Relaxed surfaces of Hf2Si (I4/mcm)

Miller indices refer to the conventional cell with roughly a = 6.6 Å, c = 5.2 Å. A slab's termination, or an adsorbate's site, needn't be the most stable one. Unless it was free, the lattice is the bulk crystal's, which may come from another functional.

A (101) slab (12 Hf and 6 Si atoms), relaxed in RPBE:
18
Lattice="5.3671 0 0 1.273 5.2139 0 0 0 26.0256" pbc="T T F"
Hf 4.603 4.88 7.647
Si 0.664 0.484 7.802
Hf 1.998 2.914 8.339
Hf 4.621 2.308 9.508
Si 6.046 4.724 9.948
Hf 2.095 0.292 10.293
Hf 2.051 2.935 11.613
Si 4.744 3.712 11.977
Hf 4.849 0.918 12.374
Hf 2.067 0.297 13.652
Si 3.444 2.717 14.049
Hf 6.138 3.495 14.413
Hf 4.821 0.924 15.733
Si 2.142 1.705 16.078
Hf 3.567 4.121 16.517
Hf 6.19 3.515 17.687
Si 0.884 0.732 18.223
Hf 3.585 1.55 18.379

A (101) slab with H added as an adsorbate (1 H, 24 Hf and 12 Si atoms), relaxed in RPBE with the first 18 atoms held:
37
Lattice="-4.0941 5.2139 0 -6.6401 -5.2139 0 0 0 26.0256" pbc="T T F"
Hf -7.404 -0.334 6.397
Hf -2.037 -0.334 6.397
Si -10.071 0.484 6.552
Si -4.703 0.484 6.552
Hf -4.642 -2.299 7.089
Hf -3.369 2.914 7.089
Hf -7.386 -2.905 8.258
Hf -6.113 2.308 8.258
Si -5.961 -0.489 8.698
Si -4.688 4.724 8.698
Hf -8.64 0.292 9.043
Hf -3.273 0.292 9.043
Hf -4.59 -2.279 10.363
Hf -3.317 2.935 10.363
Si -7.263 -1.502 10.727
Si -5.99 3.712 10.727
Hf -7.159 -4.296 11.124
Hf -5.886 0.918 11.124
Hf -8.668 0.293 12.394
Hf -3.298 0.297 12.39
Si -8.568 -2.502 12.799
Si -3.201 -2.497 12.803
Hf -5.873 -1.733 13.162
Hf -4.606 3.491 13.17
Hf -7.192 -4.29 14.488
Hf -5.903 0.911 14.468
Si -4.499 -3.514 14.818
Si -3.224 1.69 14.82
Hf -8.454 -1.091 15.25
Hf -3.104 -1.107 15.288
Hf -5.848 -1.715 16.419
Hf -4.54 3.479 16.424
Si -5.807 -4.511 16.992
Si -4.504 0.71 16.99
H -2.4 -1.856 17.086
Hf -7.195 1.401 17.125
Hf -1.8 1.618 17.138

A (101) slab with H added as an adsorbate (1 H, 24 Hf and 12 Si atoms), relaxed in RPBE with the first 18 atoms held:
37
Lattice="-4.0941 5.2139 0 -6.6401 -5.2139 0 0 0 26.0256" pbc="T T F"
Hf -7.404 -0.334 6.397
Hf -2.037 -0.334 6.397
Si -10.071 0.484 6.552
Si -4.703 0.484 6.552
Hf -4.642 -2.299 7.089
Hf -3.369 2.914 7.089
Hf -7.386 -2.905 8.258
Hf -6.113 2.308 8.258
Si -5.961 -0.489 8.698
Si -4.688 4.724 8.698
Hf -8.64 0.292 9.043
Hf -3.273 0.292 9.043
Hf -4.59 -2.279 10.363
Hf -3.317 2.935 10.363
Si -7.263 -1.502 10.727
Si -5.99 3.712 10.727
Hf -7.159 -4.296 11.124
Hf -5.886 0.918 11.124
Hf -8.666 0.298 12.403
Hf -3.304 0.292 12.413
Si -8.564 -2.505 12.79
Si -3.196 -2.494 12.803
Hf -5.869 -1.713 13.161
Hf -4.595 3.495 13.173
Hf -7.184 -4.286 14.495
Hf -5.919 0.924 14.493
Si -4.503 -3.504 14.838
Si -3.23 1.692 14.85
Hf -8.467 -1.085 15.193
Hf -3.075 -1.097 15.261
Hf -4.558 3.513 16.437
Hf -5.873 -1.755 16.518
Si -9.812 0.695 16.942
Si -4.486 0.726 16.981
Hf -7.134 1.611 17.141
Hf -1.733 1.624 17.173
H -7.22 -2.16 17.984
